Relaxed structures from a DFT study of interstitial He at the coherent twin boundary on (111) in Ge (Fd-3m)

They can include metastable forms, forms that only their symmetry keeps from distorting, and reference structures, such as a clean host or a free molecule. Many lattices were held, and may come from another functional. Learned potentials proposed many of the starting structures, and made any amorphous part.

A periodic cell with the fault and a point defect at one site (240 Ge and 1 He atoms), relaxed in r2SCAN:
241
Lattice="12.0491 -6.9566 0 0 13.9131 0 0 0 32.8123" pbc="T T T"
Ge 6.026 -3.478 2.453
Ge 10.042 -3.478 2.451
Ge 0.002 0.001 2.453
Ge 4.018 0 2.452
Ge 8.034 0 2.452
Ge 2.01 3.479 2.452
Ge 6.026 3.479 2.454
Ge 10.043 3.479 2.451
Ge 0.001 6.957 2.453
Ge 4.018 6.957 2.452
Ge 8.034 6.957 2.451
Ge 2.01 10.435 2.451
Ge 8.035 -4.637 3.269
Ge 2.011 -1.16 3.269
Ge 6.027 -1.159 3.269
Ge 10.043 -1.159 3.269
Ge 0.002 2.321 3.269
Ge 4.019 2.32 3.27
Ge 8.036 2.319 3.269
Ge 2.01 5.798 3.269
Ge 6.027 5.799 3.269
Ge 10.043 5.798 3.269
Ge 0.002 9.277 3.27
Ge 4.018 9.276 3.27
Ge 8.035 -4.638 5.724
Ge 2.009 -1.161 5.724
Ge 6.027 -1.161 5.724
Ge 10.043 -1.159 5.724
Ge 0.001 2.319 5.724
Ge 4.019 2.32 5.725
Ge 8.036 2.32 5.723
Ge 2.008 5.799 5.723
Ge 6.028 5.798 5.724
Ge 10.043 5.797 5.724
Ge 0.002 9.275 5.725
Ge 4.019 9.276 5.725
Ge 10.043 -5.797 6.546
Ge 4.019 -2.318 6.547
Ge 8.036 -2.319 6.546
Ge 2.009 1.159 6.542
Ge 6.03 1.159 6.542
Ge 10.044 1.16 6.546
Ge 0.002 4.638 6.546
Ge 4.019 4.642 6.541
Ge 8.036 4.639 6.547
Ge 2.011 8.118 6.546
Ge 6.028 8.117 6.546
Ge 0.002 11.594 6.546
Ge 10.043 -5.797 9.025
Ge 4.019 -2.318 9.026
Ge 8.036 -2.319 9.025
Ge 2.006 1.158 9.019
Ge 6.033 1.157 9.018
Ge 10.045 1.159 9.025
Ge 0.003 4.639 9.025
Ge 4.019 4.646 9.018
Ge 8.036 4.639 9.026
Ge 2.011 8.118 9.025
Ge 6.028 8.118 9.025
Ge 0.003 11.595 9.025
Ge 8.035 -4.637 9.849
Ge 2.009 -1.16 9.847
Ge 6.027 -1.16 9.847
Ge 10.043 -1.16 9.849
Ge 0.001 2.319 9.847
Ge 4.019 2.32 9.816
Ge 8.037 2.319 9.846
Ge 2.009 5.799 9.847
Ge 6.027 5.799 9.846
Ge 10.043 5.798 9.849
Ge 0.002 9.276 9.848
Ge 4.019 9.276 9.849
Ge 8.036 -4.637 12.305
Ge 2.012 -1.162 12.303
Ge 6.027 -1.161 12.302
Ge 10.041 -1.157 12.305
Ge 0 2.322 12.302
Ge 4.019 2.32 12.257
Ge 8.039 2.322 12.302
Ge 2.008 5.799 12.302
Ge 6.031 5.8 12.302
Ge 10.046 5.799 12.305
Ge 0.003 9.276 12.305
Ge 4.019 9.274 12.306
Ge 6.027 -3.479 13.122
Ge 10.041 -3.477 13.122
Ge 0.004 0.002 13.123
Ge 4.018 -0.007 13.118
Ge 8.033 0.002 13.123
Ge 2.003 3.483 13.118
Ge 6.034 3.483 13.116
Ge 10.045 3.48 13.123
Ge 0 6.957 13.122
Ge 4.019 6.954 13.123
Ge 8.037 6.958 13.122
Ge 2.01 10.433 13.122
He 4.014 2.321 14.764
Ge 10.034 -3.477 15.581
Ge 0 -0.001 15.584
Ge 4.018 -0.045 15.599
Ge 8.036 0 15.583
Ge 12.047 0.008 15.581
Ge 1.969 3.502 15.599
Ge 6.066 3.502 15.597
Ge 10.05 3.479 15.581
Ge 4.019 6.958 15.584
Ge 8.04 6.964 15.581
Ge 2.007 10.428 15.581
Ge 6.029 10.428 15.582
Ge 10.044 -5.793 16.402
Ge 8.029 -2.319 16.402
Ge 12.022 -2.302 16.413
Ge 2.003 1.157 16.406
Ge 6.032 1.156 16.406
Ge 10.04 1.163 16.402
Ge 4.018 4.644 16.406
Ge 8.06 4.654 16.413
Ge 2.008 8.113 16.402
Ge 6.028 8.112 16.402
Ge 0.005 11.593 16.402
Ge 4.017 11.564 16.414
Ge 10.041 -5.796 18.861
Ge 8.032 -2.319 18.861
Ge 12.044 -2.316 18.87
Ge 2.005 1.158 18.862
Ge 6.027 1.159 18.862
Ge 10.041 1.161 18.861
Ge 4.016 4.641 18.861
Ge 8.037 4.641 18.869
Ge 2.008 8.116 18.861
Ge 6.026 8.116 18.861
Ge 0.001 11.594 18.861
Ge 4.017 11.588 18.87
Ge 8.032 -4.638 19.679
Ge 12.047 -4.638 19.681
Ge 2.008 -1.16 19.681
Ge 6.024 -1.16 19.68
Ge 10.036 -1.157 19.683
Ge 4.015 2.319 19.676
Ge 8.033 2.319 19.68
Ge 2.007 5.798 19.681
Ge 6.024 5.798 19.68
Ge 10.045 5.799 19.683
Ge -0.001 9.275 19.679
Ge 4.016 9.27 19.684
Ge 8.033 -4.637 22.135
Ge 2.008 -1.161 22.136
Ge 6.024 -1.16 22.135
Ge 10.039 -1.157 22.138
Ge 0 2.319 22.136
Ge 4.016 2.319 22.132
Ge 8.032 2.32 22.136
Ge 2.007 5.798 22.136
Ge 6.026 5.798 22.136
Ge 10.043 5.798 22.137
Ge -0.001 9.275 22.135
Ge 4.017 9.273 22.138
Ge 10.04 -3.478 22.957
Ge 0 0 22.96
Ge 4.015 0 22.956
Ge 8.03 0.001 22.958
Ge 12.047 0 22.959
Ge 2.008 3.478 22.956
Ge 6.023 3.479 22.957
Ge 10.04 3.478 22.957
Ge 4.015 6.955 22.959
Ge 8.033 6.957 22.957
Ge 2.007 10.433 22.958
Ge 6.024 10.434 22.959
Ge 6.024 -3.478 25.437
Ge 10.04 -3.478 25.436
Ge -0.001 0 25.437
Ge 4.015 0 25.435
Ge 8.031 0 25.436
Ge 2.007 3.478 25.435
Ge 6.023 3.478 25.435
Ge 10.04 3.478 25.436
Ge -0.001 6.957 25.437
Ge 4.015 6.956 25.437
Ge 8.032 6.957 25.436
Ge 2.007 10.434 25.436
Ge 8.033 -4.637 26.257
Ge 2.008 -1.159 26.258
Ge 6.024 -1.158 26.258
Ge 10.04 -1.159 26.258
Ge 0 2.319 26.258
Ge 4.016 2.319 26.257
Ge 8.032 2.319 26.258
Ge 2.008 5.796 26.258
Ge 6.025 5.797 26.258
Ge 10.04 5.797 26.257
Ge 0 9.276 26.258
Ge 4.016 9.275 26.258
Ge 8.032 -4.639 28.712
Ge 6.023 -1.159 28.713
Ge 10.04 -1.161 28.713
Ge -0.001 2.319 28.713
Ge 4.015 2.318 28.713
Ge 8.032 2.318 28.713
Ge 2.008 5.796 28.713
Ge 6.023 5.797 28.713
Ge 10.039 5.796 28.712
Ge -0.001 9.275 28.713
Ge 4.015 9.274 28.713
Ge 2.008 12.753 28.713
Ge 10.041 -5.797 29.529
Ge 4.016 -2.319 29.531
Ge 8.032 -2.319 29.53
Ge 2.008 1.159 29.53
Ge 6.025 1.16 29.531
Ge 10.041 1.159 29.53
Ge 0 4.638 29.531
Ge 4.017 4.637 29.53
Ge 8.032 4.637 29.53
Ge 2.008 8.115 29.53
Ge 6.024 8.116 29.53
Ge -0.001 11.595 29.53
Ge 10.042 -5.798 31.988
Ge 4.016 -2.319 31.989
Ge 8.032 -2.32 31.988
Ge 2.008 1.159 31.988
Ge 6.025 1.159 31.989
Ge 10.041 1.159 31.988
Ge 0 4.638 31.989
Ge 4.017 4.638 31.989
Ge 8.033 4.637 31.989
Ge 2.008 8.116 31.988
Ge 6.025 8.116 31.988
Ge 0 11.595 31.988
Ge 6.025 -3.478 32.807
Ge 10.042 -3.478 32.805
Ge 0.001 0 32.808
Ge 4.017 0 32.806
Ge 8.034 0 32.806
Ge 2.009 3.478 32.806
Ge 6.026 3.479 32.808
Ge 10.042 3.478 32.805
Ge 0.001 6.957 32.807
Ge 4.017 6.957 32.806
Ge 8.034 6.957 32.805
Ge 2.009 10.435 32.806
